Relaxed structures: Fm-3m Pd(100) on P63/mmc AuSn(10-11)

15 cells of Pd(100) on 4 of AuSn(10-11), with [01-2] along [1-210]; the film is strained by +3.0% and −0.5% in the plane and −1.8% along its normal. The learned potential PET-MAD placed the film on the substrate, for up to three pairs of terminations. DFT then relaxed up to 6 Å on each side of the interface, with the rest of the substrate held and the rest of the film rigid, and the same atoms of each slab alone.

The interface (Au32Pd90Sn32), relaxed in r2SCAN+rVV10:
154
Lattice="8.6686 0 0 -4.3343 13.4592 0 0 0 35.84" pbc="T T F"
Au -0.002 5.425 6.969
Au 4.332 5.425 6.969
Au -2.169 12.155 6.969
Au 2.165 12.155 6.969
Sn 2.167 1.193 7.762
Sn 6.501 1.193 7.762
Sn 0 7.922 7.762
Sn 4.334 7.922 7.762
Au 0 2.871 8.077
Au 4.335 2.871 8.077
Au -2.167 9.601 8.077
Au 2.167 9.601 8.077
Sn 2.166 4.655 8.413
Sn 6.5 4.655 8.413
Sn -0.001 11.385 8.413
Sn 4.333 11.385 8.413
Au -0.004 0.54 9.665
Au 4.33 0.54 9.665
Au -2.171 7.27 9.665
Au 2.163 7.27 9.665
Sn 0.001 3.048 10.993
Sn 4.335 3.048 10.993
Sn -2.166 9.777 10.993
Sn 2.168 9.777 10.993
Au 2.167 4.888 11.211
Au 6.502 4.888 11.211
Au 0 11.618 11.211
Au 4.335 11.618 11.211
Sn 2.166 0.018 11.443
Sn 6.5 0.018 11.443
Sn -0.001 6.747 11.443
Sn 4.333 6.747 11.443
Au 2.167 2.542 12.767
Au 6.501 2.542 12.767
Au 0 9.272 12.767
Au 4.334 9.272 12.767
Sn 2.332 5.277 13.892
Sn 6.609 5.274 13.936
Sn -0.039 11.848 13.997
Sn 4.234 11.825 14.016
Au 2.102 0.264 14.282
Sn -0.277 1.662 14.513
Sn -2.086 8.72 14.535
Sn 4.514 1.761 14.556
Au 0.186 7.013 14.575
Au 4.324 7.106 14.562
Sn 2.171 9.075 14.667
Au 2.106 13.071 15.128
Au 0.201 4.224 15.176
Au 4.495 4.398 15.426
Au -2.264 11.269 15.605
Sn 2.069 0.671 17.101
Au 1.463 7.895 17.128
Au -1.293 8.239 17.128
Au 2.284 10.561 17.079
Au 4.855 0.754 17.215
Au -0.153 2.452 17.277
Sn 2.712 3.963 17.442
Sn 4.135 6.907 17.379
Sn 0 5.57 17.49
Sn 4.998 9.933 17.538
Sn 5.878 3.425 17.553
Sn -0.366 11.326 17.557
Sn 3.187 13.21 17.617
Pd 2.184 6.033 19.137
Pd 3.119 8.773 19.212
Pd 0.59 0.676 19.33
Pd 6.612 1.591 19.342
Pd 3.927 2.435 19.252
Pd 4.816 5.156 19.256
Pd 5.713 7.876 19.268
Pd 0.52 9.598 19.293
Pd 1.391 12.313 19.333
Pd -1.189 13.201 19.312
Pd -1.225 4.327 19.418
Pd 4.007 11.457 19.398
Pd 1.299 3.35 19.477
Pd -0.399 7.055 19.485
Pd -2.049 10.551 19.459
Pd 3.944 6.958 21.21
Pd 4.854 0.692 21.274
Pd 2.263 1.57 21.317
Pd -0.383 2.457 21.347
Pd 5.669 3.375 21.277
Pd 3.106 4.294 21.254
Pd 0.523 5.219 21.325
Pd 6.514 6.083 21.306
Pd 1.422 7.878 21.283
Pd 4.816 9.616 21.296
Pd 2.237 10.524 21.288
Pd -0.322 11.458 21.33
Pd -2.937 12.368 21.315
Pd 3.114 13.249 21.307
Pd -1.227 8.776 21.352
Pd 0.506 0.679 23.223
Pd 6.556 1.586 23.225
Pd 3.973 2.491 23.21
Pd 1.375 3.392 23.204
Pd -1.246 4.28 23.203
Pd 4.821 5.174 23.203
Pd 2.258 6.078 23.213
Pd -0.357 6.971 23.206
Pd 5.69 7.849 23.213
Pd 3.11 8.752 23.219
Pd 0.519 9.661 23.23
Pd -2.107 10.559 23.214
Pd 3.972 11.443 23.202
Pd 1.391 12.353 23.221
Pd -1.207 13.254 23.217
Pd 4.84 0.687 25.107
Pd 2.239 1.584 25.107
Pd -0.361 2.481 25.107
Pd 5.707 3.379 25.107
Pd 3.106 4.276 25.107
Pd 0.506 5.173 25.107
Pd 6.574 6.071 25.107
Pd 3.973 6.968 25.107
Pd 1.372 7.865 25.107
Pd -1.228 8.762 25.107
Pd 4.84 9.66 25.107
Pd 2.239 10.557 25.107
Pd -0.361 11.454 25.107
Pd -2.962 12.351 25.107
Pd 3.106 13.249 25.107
Pd 0.507 0.687 27
Pd 6.574 1.585 27
Pd 3.974 2.482 27
Pd 1.373 3.379 27
Pd -1.227 4.276 27
Pd 4.841 5.174 27
Pd 2.24 6.071 27
Pd -0.36 6.968 27
Pd 5.708 7.865 27
Pd 3.107 8.763 27
Pd 0.506 9.66 27
Pd -2.094 10.557 27
Pd 3.974 11.455 27
Pd 1.373 12.352 27
Pd -1.227 13.249 27
Pd 4.842 0.687 28.882
Pd 2.242 1.584 28.882
Pd -0.359 2.482 28.882
Pd 5.709 3.379 28.882
Pd 3.109 4.276 28.882
Pd 0.508 5.173 28.882
Pd 6.576 6.071 28.882
Pd 3.975 6.968 28.882
Pd 1.375 7.865 28.882
Pd -1.226 8.763 28.882
Pd 4.842 9.66 28.882
Pd 2.242 10.557 28.882
Pd -0.359 11.454 28.882
Pd -2.959 12.352 28.882
Pd 3.109 13.249 28.882

The strained slab of Fm-3m Pd(100) alone (Pd90), relaxed in r2SCAN+rVV10:
90
Lattice="8.6686 0 0 -4.3343 13.4592 0 0 0 23.04" pbc="T T F"
Pd 0.509 0.691 6.8
Pd 6.574 1.583 6.798
Pd 3.973 2.48 6.799
Pd 1.369 3.373 6.798
Pd -1.229 4.274 6.799
Pd 4.841 5.171 6.799
Pd 2.24 6.067 6.798
Pd -0.361 6.967 6.798
Pd 5.706 7.863 6.799
Pd 3.106 8.761 6.8
Pd 0.508 9.658 6.799
Pd -2.094 10.556 6.8
Pd 3.973 11.454 6.799
Pd 1.373 12.351 6.799
Pd -1.226 13.25 6.799
Pd 4.839 0.686 8.682
Pd 2.238 1.584 8.684
Pd -0.364 2.481 8.683
Pd 5.704 3.377 8.682
Pd 3.103 4.274 8.681
Pd 0.504 5.172 8.681
Pd 6.572 6.07 8.681
Pd 3.971 6.966 8.68
Pd 1.37 7.862 8.681
Pd -1.231 8.761 8.681
Pd 4.838 9.659 8.682
Pd 2.237 10.555 8.682
Pd -0.363 11.453 8.681
Pd -2.963 12.351 8.681
Pd 3.105 13.248 8.68
Pd 0.502 0.684 10.574
Pd 6.57 1.581 10.575
Pd 3.969 2.479 10.575
Pd 1.368 3.377 10.575
Pd -1.232 4.274 10.574
Pd 4.836 5.172 10.573
Pd 2.236 6.068 10.574
Pd -0.364 6.966 10.575
Pd 5.702 7.862 10.574
Pd 3.102 8.759 10.574
Pd 0.501 9.657 10.574
Pd -2.099 10.555 10.574
Pd 3.969 11.451 10.574
Pd 1.369 12.349 10.574
Pd -1.232 13.246 10.574
Pd 4.835 0.683 12.467
Pd 2.234 1.581 12.467
Pd -0.366 2.478 12.467
Pd 5.702 3.375 12.467
Pd 3.101 4.273 12.467
Pd 0.501 5.17 12.467
Pd 6.569 6.067 12.467
Pd 3.968 6.964 12.467
Pd 1.368 7.862 12.467
Pd -1.233 8.759 12.467
Pd 4.835 9.656 12.467
Pd 2.235 10.554 12.467
Pd -0.366 11.451 12.467
Pd -2.967 12.348 12.467
Pd 3.101 13.245 12.467
Pd 0.502 0.684 14.36
Pd 6.57 1.581 14.36
Pd 3.969 2.478 14.36
Pd 1.368 3.376 14.36
Pd -1.232 4.273 14.36
Pd 4.836 5.17 14.36
Pd 2.235 6.068 14.36
Pd -0.365 6.965 14.36
Pd 5.703 7.862 14.36
Pd 3.102 8.759 14.36
Pd 0.502 9.657 14.36
Pd -2.099 10.554 14.36
Pd 3.969 11.451 14.36
Pd 1.368 12.349 14.36
Pd -1.232 13.246 14.36
Pd 4.837 0.684 16.242
Pd 2.237 1.581 16.242
Pd -0.364 2.478 16.242
Pd 5.704 3.376 16.242
Pd 3.104 4.273 16.242
Pd 0.503 5.17 16.242
Pd 6.571 6.067 16.242
Pd 3.971 6.965 16.242
Pd 1.37 7.862 16.242
Pd -1.231 8.759 16.242
Pd 4.837 9.657 16.242
Pd 2.237 10.554 16.242
Pd -0.364 11.451 16.242
Pd -2.964 12.348 16.242
Pd 3.104 13.246 16.242

The interface (Au32Pd90Sn32), relaxed in r2SCAN+rVV10:
154
Lattice="8.6686 0 0 -4.3343 13.4592 0 0 0 35.84" pbc="T T F"
Sn 2.171 1.294 7.061
Sn 6.505 1.294 7.061
Sn 0.003 8.024 7.061
Sn 4.338 8.024 7.061
Au 0.009 3.176 7.368
Au 4.343 3.176 7.368
Sn 2.177 4.809 7.439
Sn 6.511 4.809 7.439
Au -2.158 9.905 7.368
Au 2.176 9.905 7.368
Sn 0.009 11.538 7.439
Sn 4.344 11.538 7.439
Au 0.001 0.571 8.786
Au 4.335 0.571 8.786
Au -2.167 7.3 8.786
Au 2.168 7.3 8.786
Sn 0.002 3.061 10.166
Sn 4.337 3.061 10.166
Sn -2.165 9.79 10.166
Sn 2.17 9.79 10.166
Au 2.168 4.897 10.35
Au 6.503 4.897 10.35
Au 0.001 11.627 10.35
Au 4.336 11.627 10.35
Sn 2.169 0.035 10.56
Sn 6.504 0.035 10.56
Sn 0.002 6.765 10.56
Sn 4.337 6.765 10.56
Au 2.167 2.542 11.934
Au 6.501 2.542 11.934
Au 0 9.272 11.934
Au 4.334 9.272 11.934
Au 3.019 7.091 12.935
Sn 4.31 11.775 13.246
Sn 6.247 4.97 13.295
Sn 0.004 11.8 13.282
Au 1.926 0.22 13.37
Au -0.388 6.856 13.399
Au 6.467 0.134 13.47
Sn 4.329 1.892 13.544
Sn 1.725 4.787 13.497
Sn -2.254 8.952 13.792
Sn -0.31 2.001 14.306
Sn 1.447 8.758 14.322
Au 4.009 4.188 15.032
Au 2.297 11.24 15.003
Au -2.108 11.461 15.011
Sn 4.664 6.868 15.132
Au -0.469 4.729 15.301
Au 2.558 1.734 15.638
Au 7.269 1.666 16.933
Au 4.524 11.219 16.905
Au 1.145 9.368 16.988
Sn 1.215 3.582 17.126
Au 5.939 4.89 17.063
Au -0.602 13.056 17.073
Au 3.039 5.748 17.211
Au -2.254 7.645 17.211
Sn 0.317 6.648 17.316
Sn 1.018 0.381 17.426
Sn 4.656 2.416 17.392
Sn -1.444 10.338 17.372
Sn 2.023 12.322 17.44
Sn 3.77 8.569 17.486
Pd 5.482 0.584 19.198
Pd 2.865 1.427 19.168
Pd 0.279 2.306 19.211
Pd 6.439 3.228 19.221
Pd 3.813 4.086 19.236
Pd -1.383 5.857 19.247
Pd 2.044 7.634 19.208
Pd -0.524 8.563 19.193
Pd 5.515 9.491 19.233
Pd 2.885 10.403 19.191
Pd 0.289 11.277 19.172
Pd -2.331 12.151 19.228
Pd 1.198 4.988 19.293
Pd 4.692 6.729 19.255
Pd 3.729 13.078 19.313
Pd 1.18 9.483 21.148
Pd 1.182 0.517 21.191
Pd 7.231 1.424 21.197
Pd 4.636 2.302 21.182
Pd 2.054 3.18 21.179
Pd -0.542 4.094 21.203
Pd 5.535 4.98 21.208
Pd 2.935 5.89 21.203
Pd 0.316 6.796 21.195
Pd -2.278 7.696 21.182
Pd 3.774 8.575 21.168
Pd -1.414 10.379 21.186
Pd 4.627 11.257 21.185
Pd 2.004 12.169 21.187
Pd -0.572 13.073 21.157
Pd 5.501 0.502 23.097
Pd 2.915 1.397 23.105
Pd 0.315 2.303 23.1
Pd 6.378 3.192 23.107
Pd 3.777 4.091 23.104
Pd 1.189 4.995 23.097
Pd -1.413 5.899 23.106
Pd 4.653 6.791 23.101
Pd 2.045 7.691 23.098
Pd -0.55 8.593 23.096
Pd 5.508 9.481 23.095
Pd 2.902 10.372 23.091
Pd 0.305 11.275 23.099
Pd -2.294 12.169 23.092
Pd 3.773 13.067 23.089
Pd 1.178 0.507 24.99
Pd 7.246 1.404 24.99
Pd 4.645 2.302 24.99
Pd 2.045 3.199 24.99
Pd -0.556 4.096 24.99
Pd 5.512 4.993 24.99
Pd 2.912 5.891 24.99
Pd 0.311 6.788 24.99
Pd -2.29 7.685 24.99
Pd 3.778 8.582 24.99
Pd 1.178 9.48 24.99
Pd -1.423 10.377 24.99
Pd 4.645 11.274 24.99
Pd 2.045 12.172 24.99
Pd -0.556 13.069 24.99
Pd 5.513 0.507 26.882
Pd 2.912 1.405 26.882
Pd 0.312 2.302 26.882
Pd 6.38 3.199 26.882
Pd 3.779 4.097 26.882
Pd 1.179 4.994 26.882
Pd -1.422 5.891 26.882
Pd 4.646 6.788 26.882
Pd 2.046 7.686 26.882
Pd -0.555 8.583 26.882
Pd 5.513 9.48 26.882
Pd 2.912 10.378 26.882
Pd 0.312 11.275 26.882
Pd -2.289 12.172 26.882
Pd 3.779 13.069 26.882
Pd 1.18 0.507 28.764
Pd 7.248 1.405 28.764
Pd 4.648 2.302 28.764
Pd 2.047 3.199 28.764
Pd -0.553 4.096 28.764
Pd 5.514 4.994 28.764
Pd 2.914 5.891 28.764
Pd 0.313 6.788 28.764
Pd -2.287 7.686 28.764
Pd 3.781 8.583 28.764
Pd 1.18 9.48 28.764
Pd -1.42 10.377 28.764
Pd 4.648 11.275 28.764
Pd 2.047 12.172 28.764
Pd -0.554 13.069 28.764
